Relaxed surfaces of Bi3TeS6 (P21/m)

Miller indices refer to the conventional cell with roughly a = 11.7 Å, b = 4.2 Å, c = 11.7 Å, beta = 109.1°. A slab's termination, or an adsorbate's site, needn't be the most stable one. Unless it was free, the lattice is the bulk crystal's, which may come from another functional.

A (001) slab (6 Bi, 12 S and 2 Te atoms), relaxed in RPBE with the first 8 atoms held:
20
Lattice="4.1958 0 0 0 11.7435 0 0 0 24.7049" pbc="T T F"
Bi 1.049 9.312 10.56
S 1.049 6.567 10.922
Bi 3.147 0.791 11.557
S 3.147 10.028 12.351
S 3.147 3.619 13.103
Bi 1.049 5.569 13.677
S 1.049 0.956 14.092
S 3.147 7.259 14.424
S 1.049 5.639 7.086
Bi 1.049 3.161 7.739
S 3.147 8.981 8.603
Bi 3.147 6.386 8.953
S 3.147 3.297 9.346
S 1.049 0.401 9.895
Te 3.147 2.008 14.943
Te 1.049 10.182 16.245
S 1.049 4.638 16.27
Bi 3.147 6.402 16.874
S 3.147 11.244 17.096
S 1.049 8.294 17.771

A (001) slab (6 Bi, 12 S and 2 Te atoms), relaxed in RPBE with the first 12 atoms held:
20
Lattice="4.1958 0 0 0 11.7435 0 0 0 24.7049" pbc="T T F"
S 1.049 5.639 5.836
Bi 1.049 3.161 6.489
S 3.147 8.981 7.353
Bi 3.147 6.386 7.703
S 3.147 3.297 8.096
S 1.049 0.401 8.645
Bi 1.049 9.312 9.31
S 1.049 6.567 9.672
Bi 3.147 0.791 10.307
S 3.147 10.028 11.101
S 3.147 3.619 11.853
Bi 1.049 5.569 12.427
S 1.049 0.96 12.998
S 3.147 7.291 13.349
Te 3.147 2.057 13.758
S 1.049 4.595 15.012
Te 1.049 10.117 15.174
Bi 3.147 6.321 15.729
S 3.147 11.187 16.025
S 1.049 8.209 16.667

A (001) slab (6 Bi, 12 S and 2 Te atoms), relaxed in RPBE with the first 13 atoms held:
20
Lattice="4.1958 0 0 0 11.7435 0 0 0 24.7049" pbc="T T F"
S 1.049 8.294 5.684
S 3.147 11.244 6.359
Bi 3.147 6.402 6.581
S 1.049 4.638 7.185
Te 1.049 10.182 7.21
Te 3.147 2.008 8.512
S 3.147 7.259 9.031
S 1.049 0.956 9.363
Bi 1.049 5.569 9.778
S 3.147 3.619 10.352
S 3.147 10.028 11.104
Bi 3.147 0.791 11.898
S 1.049 6.567 12.533
Bi 1.049 9.373 12.994
S 1.049 0.432 13.578
S 3.147 3.311 14.157
Bi 3.147 6.385 14.484
S 3.147 8.993 14.904
Bi 1.049 3.199 15.769
S 1.049 5.677 16.381

A (001) slab with H added as an adsorbate (12 Bi, 1 H, 24 S and 4 Te atoms), relaxed in RPBE with the first 26 atoms held:
41
Lattice="8.3916 0 0 0 11.7435 0 0 0 24.7049" pbc="T T F"
S 1.049 8.294 5.684
S 5.245 8.294 5.684
S 3.147 11.244 6.359
S 7.343 11.244 6.359
Bi 3.147 6.402 6.581
Bi 7.343 6.402 6.581
S 1.049 4.638 7.185
S 5.245 4.638 7.185
Te 1.049 10.182 7.21
Te 5.245 10.182 7.21
Te 3.147 2.008 8.512
Te 7.343 2.008 8.512
S 3.147 7.259 9.031
S 7.343 7.259 9.031
S 1.049 0.956 9.363
S 5.245 0.956 9.363
Bi 1.049 5.569 9.778
Bi 5.245 5.569 9.778
S 3.147 3.619 10.352
S 7.343 3.619 10.352
S 3.147 10.028 11.104
S 7.343 10.028 11.104
Bi 3.147 0.791 11.898
Bi 7.343 0.791 11.898
S 1.049 6.567 12.533
S 5.245 6.567 12.533
Bi 5.43 9.362 12.814
Bi 1.077 9.315 13.02
S 1.032 0.402 13.573
S 5.268 0.393 13.561
S 7.321 3.398 13.947
S 3.146 3.235 14.345
Bi 7.322 6.358 14.431
Bi 3.105 6.049 14.585
S 7.342 9.02 14.852
S 2.894 8.909 15.216
Bi 0.828 3.062 15.71
Bi 5.451 3.115 15.748
H 1.839 8.72 16.046
S 1.024 5.566 16.376
S 5.259 5.616 16.377

A (001) slab with H added as an adsorbate (12 Bi, 1 H, 24 S and 4 Te atoms), relaxed in RPBE with the first 26 atoms held:
41
Lattice="8.3916 0 0 0 11.7435 0 0 0 24.7049" pbc="T T F"
S 1.049 8.294 5.684
S 5.245 8.294 5.684
S 3.147 11.244 6.359
S 7.343 11.244 6.359
Bi 3.147 6.402 6.581
Bi 7.343 6.402 6.581
S 1.049 4.638 7.185
S 5.245 4.638 7.185
Te 1.049 10.182 7.21
Te 5.245 10.182 7.21
Te 3.147 2.008 8.512
Te 7.343 2.008 8.512
S 3.147 7.259 9.031
S 7.343 7.259 9.031
S 1.049 0.956 9.363
S 5.245 0.956 9.363
Bi 1.049 5.569 9.778
Bi 5.245 5.569 9.778
S 3.147 3.619 10.352
S 7.343 3.619 10.352
S 3.147 10.028 11.104
S 7.343 10.028 11.104
Bi 3.147 0.791 11.898
Bi 7.343 0.791 11.898
S 1.049 6.567 12.533
S 5.245 6.567 12.533
Bi 0.965 9.356 12.922
Bi 5.329 9.356 12.922
S 1.03 0.402 13.571
S 5.264 0.402 13.571
S 7.343 3.4 13.918
S 3.147 3.14 14.45
Bi 7.343 6.374 14.383
Bi 3.147 5.862 14.643
S 3.147 8.841 14.876
S 7.343 9.021 14.86
Bi 0.746 3.044 15.774
Bi 5.548 3.044 15.774
H 3.147 9.539 16.036
S 1.021 5.534 16.401
S 5.273 5.534 16.401

A (001) slab (12 Bi, 24 S and 4 Te atoms), relaxed in RPBE with the first 26 atoms held:
40
Lattice="8.3916 0 0 0 11.7435 0 0 0 24.7049" pbc="T T F"
S 1.049 8.294 5.684
S 5.245 8.294 5.684
S 3.147 11.244 6.359
S 7.343 11.244 6.359
Bi 3.147 6.402 6.581
Bi 7.343 6.402 6.581
S 1.049 4.638 7.185
S 5.245 4.638 7.185
Te 1.049 10.182 7.21
Te 5.245 10.182 7.21
Te 3.147 2.008 8.512
Te 7.343 2.008 8.512
S 3.147 7.259 9.031
S 7.343 7.259 9.031
S 1.049 0.956 9.363
S 5.245 0.956 9.363
Bi 1.049 5.569 9.778
Bi 5.245 5.569 9.778
S 3.147 3.619 10.352
S 7.343 3.619 10.352
S 3.147 10.028 11.104
S 7.343 10.028 11.104
Bi 3.147 0.791 11.898
Bi 7.343 0.791 11.898
S 1.049 6.567 12.533
S 5.245 6.567 12.533
Bi 1.043 9.373 12.993
Bi 5.242 9.373 12.989
S 1.048 0.433 13.577
S 5.246 0.431 13.575
S 3.151 3.303 14.177
S 7.337 3.313 14.168
Bi 3.146 6.39 14.48
Bi 7.341 6.391 14.481
S 3.145 8.995 14.9
S 7.34 9 14.901
Bi 1.047 3.207 15.782
Bi 5.247 3.22 15.793
S 1.048 5.682 16.384
S 5.244 5.697 16.387
